Relaxed surfaces of MgHfO3 (R3c)

Miller indices refer to the conventional cell with roughly a = 5.3 Å, c = 14.2 Å. A slab's termination, or an adsorbate's site, needn't be the most stable one. Unless it was free, the lattice is the bulk crystal's, which may come from another functional.

A (11-20) slab with OH added as an adsorbate (1 H, 6 Hf, 6 Mg and 19 O atoms, net moment 1 μB), relaxed in r2SCAN with the first 17 atoms held:
32
Lattice="5.6268 0 0 0.7051 7.6719 0 0 0 22.3482" pbc="T T F"
O 1.275 0.927 6.342
O 5.157 3.509 6.604
O 3.724 5.752 6.643
Mg 3.344 7.584 7.249
Hf 5.473 1.658 7.321
Mg 3.169 3.87 7.27
Hf 5.509 5.375 7.408
O 5.555 7.372 7.929
O 3.343 1.962 8.023
O 1.656 4.687 8.333
O 4.531 4.696 9.026
O 0.581 1.99 9.136
O 2.753 7.323 9.185
Mg 0.774 7.655 9.837
Hf 2.548 1.619 9.858
Mg 0.422 3.819 10.012
Hf 2.901 5.455 9.99
O 2.39 3.504 10.579
O 4.235 0.986 10.811
O 0.865 5.883 10.761
O 1.326 0.897 11.518
O 3.548 5.437 11.907
O 5.741 3.558 12.054
Hf 5.465 5.676 12.449
Hf 5.196 1.595 12.558
Mg 2.438 3.788 12.578
Mg 2.516 0.645 13.113
O 3.496 2.344 13.231
O 5.028 7.416 13.262
O 1.136 4.792 13.725
O 0.925 1.191 14.13
H 0.644 1.117 15.042

A (11-20) slab with OH added as an adsorbate (1 H, 6 Hf, 6 Mg and 19 O atoms, net moment 1 μB), relaxed in r2SCAN with the first 17 atoms held:
32
Lattice="5.6268 0 0 0.7051 7.6719 0 0 0 22.3482" pbc="T T F"
O 1.275 0.927 6.342
O 5.157 3.509 6.604
O 3.724 5.752 6.643
Mg 3.344 7.584 7.249
Hf 5.473 1.658 7.321
Mg 3.169 3.87 7.27
Hf 5.509 5.375 7.408
O 5.555 7.372 7.929
O 3.343 1.962 8.023
O 1.656 4.687 8.333
O 4.531 4.696 9.026
O 0.581 1.99 9.136
O 2.753 7.323 9.185
Mg 0.774 7.655 9.837
Hf 2.548 1.619 9.858
Mg 0.422 3.819 10.012
Hf 2.901 5.455 9.99
O 2.395 3.491 10.663
O 0.948 5.817 10.731
O 4.13 0.892 10.896
O 1.327 0.805 11.499
O 3.743 5.754 11.804
O 5.208 3.513 11.954
Mg 3.674 7.664 12.423
Mg 3.131 3.828 12.511
Hf 5.89 5.447 12.554
Hf 5.468 1.52 12.686
O 3.366 1.905 13.069
O 5.527 7.304 13.238
O 1.716 4.697 13.507
O 0.728 2.095 14.314
H 1.145 2.967 14.419

A (11-20) slab with OH added as an adsorbate (1 H, 6 Hf, 6 Mg and 19 O atoms, net moment 1 μB), relaxed in r2SCAN with the first 17 atoms held:
32
Lattice="5.6268 0 0 0.7051 7.6719 0 0 0 22.3482" pbc="T T F"
O 1.275 0.927 6.342
O 5.157 3.509 6.604
O 3.724 5.752 6.643
Mg 3.344 7.584 7.249
Hf 5.473 1.658 7.321
Mg 3.169 3.87 7.27
Hf 5.509 5.375 7.408
O 5.555 7.372 7.929
O 3.343 1.962 8.023
O 1.656 4.687 8.333
O 4.531 4.696 9.026
O 0.581 1.99 9.136
O 2.753 7.323 9.185
Mg 0.774 7.655 9.837
Hf 2.548 1.619 9.858
Mg 0.422 3.819 10.012
Hf 2.901 5.455 9.99
O 2.386 3.508 10.66
O 0.925 5.824 10.729
O 4.144 0.859 10.851
O 1.32 0.854 11.494
O 5.15 3.556 11.856
O 3.682 5.783 11.889
Mg 2.956 0.144 12.458
Mg 3.103 3.665 12.514
Hf 5.757 5.481 12.48
Hf 5.36 1.601 12.66
O 5.588 7.294 13.21
O 3.477 1.917 13.289
O 1.635 4.584 13.506
O 0.923 2.361 14.108
H 1.89 2.203 14.153

A (11-20) slab (6 Hf, 6 Mg and 18 O atoms), relaxed in r2SCAN with the first 17 atoms held:
30
Lattice="5.6268 0 0 0.7051 7.6719 0 0 0 22.3482" pbc="T T F"
O 1.275 0.927 6.342
O 5.157 3.509 6.604
O 3.724 5.752 6.643
Mg 3.344 7.584 7.249
Hf 5.473 1.658 7.321
Mg 3.169 3.87 7.27
Hf 5.509 5.375 7.408
O 5.555 7.372 7.929
O 3.343 1.962 8.023
O 1.656 4.687 8.333
O 4.531 4.696 9.026
O 0.581 1.99 9.136
O 2.753 7.323 9.185
Mg 0.774 7.655 9.837
Hf 2.548 1.619 9.858
Mg 0.422 3.819 10.012
Hf 2.901 5.455 9.99
O 2.399 3.487 10.663
O 0.934 5.826 10.712
O 4.179 0.861 10.823
O 1.306 0.854 11.515
O 3.689 5.799 11.832
O 5.195 3.536 11.91
Hf 5.16 1.543 12.439
Hf 5.822 5.493 12.526
Mg 2.819 0.037 12.577
Mg 2.989 3.746 12.6
O 3.377 1.917 13.21
O 5.515 7.345 13.242
O 1.613 4.743 13.508

A (11-20) slab (6 Hf, 6 Mg and 18 O atoms), relaxed in HSE06+D4 with the first 17 atoms held:
30
Lattice="5.6268 0 0 0.7051 7.6719 0 0 0 22.3482" pbc="T T F"
O 1.275 0.927 6.342
O 5.157 3.509 6.604
O 3.724 5.752 6.643
Mg 3.344 7.584 7.249
Hf 5.473 1.658 7.321
Mg 3.169 3.87 7.27
Hf 5.509 5.375 7.408
O 5.555 7.372 7.929
O 3.343 1.962 8.023
O 1.656 4.687 8.333
O 4.531 4.696 9.026
O 0.581 1.99 9.136
O 2.753 7.323 9.185
Mg 0.774 7.655 9.837
Hf 2.548 1.619 9.858
Mg 0.422 3.819 10.012
Hf 2.901 5.455 9.99
O 2.4 3.49 10.656
O 0.938 5.828 10.705
O 4.183 0.863 10.81
O 1.312 0.855 11.511
O 3.699 5.803 11.823
O 5.206 3.538 11.9
Hf 5.162 1.545 12.424
Hf 5.821 5.495 12.514
Mg 2.83 0.038 12.551
Mg 2.977 3.739 12.587
O 3.381 1.919 13.186
O 5.514 7.351 13.219
O 1.618 4.748 13.488

A (11-20) slab with OH added as an adsorbate (1 H, 6 Hf, 6 Mg and 19 O atoms, net moment 1 μB), relaxed in HSE06+D4 with the first 17 atoms held:
32
Lattice="5.6268 0 0 0.7051 7.6719 0 0 0 22.3482" pbc="T T F"
O 1.275 0.927 6.342
O 5.157 3.509 6.604
O 3.724 5.752 6.643
Mg 3.344 7.584 7.249
Hf 5.473 1.658 7.321
Mg 3.169 3.87 7.27
Hf 5.509 5.375 7.408
O 5.555 7.372 7.929
O 3.343 1.962 8.023
O 1.656 4.687 8.333
O 4.531 4.696 9.026
O 0.581 1.99 9.136
O 2.753 7.323 9.185
Mg 0.774 7.655 9.837
Hf 2.548 1.619 9.858
Mg 0.422 3.819 10.012
Hf 2.901 5.455 9.99
O 2.391 3.507 10.579
O 4.237 0.985 10.804
O 0.871 5.886 10.757
O 1.331 0.897 11.506
O 3.558 5.443 11.899
O 5.728 3.563 12.044
Hf 5.474 5.666 12.435
Hf 5.205 1.589 12.538
Mg 2.48 3.79 12.566
Mg 2.532 0.637 13.082
O 3.503 2.333 13.215
O 5.035 7.407 13.236
O 1.164 4.778 13.712
O 0.935 1.145 14.106
H 0.645 1.003 15.004
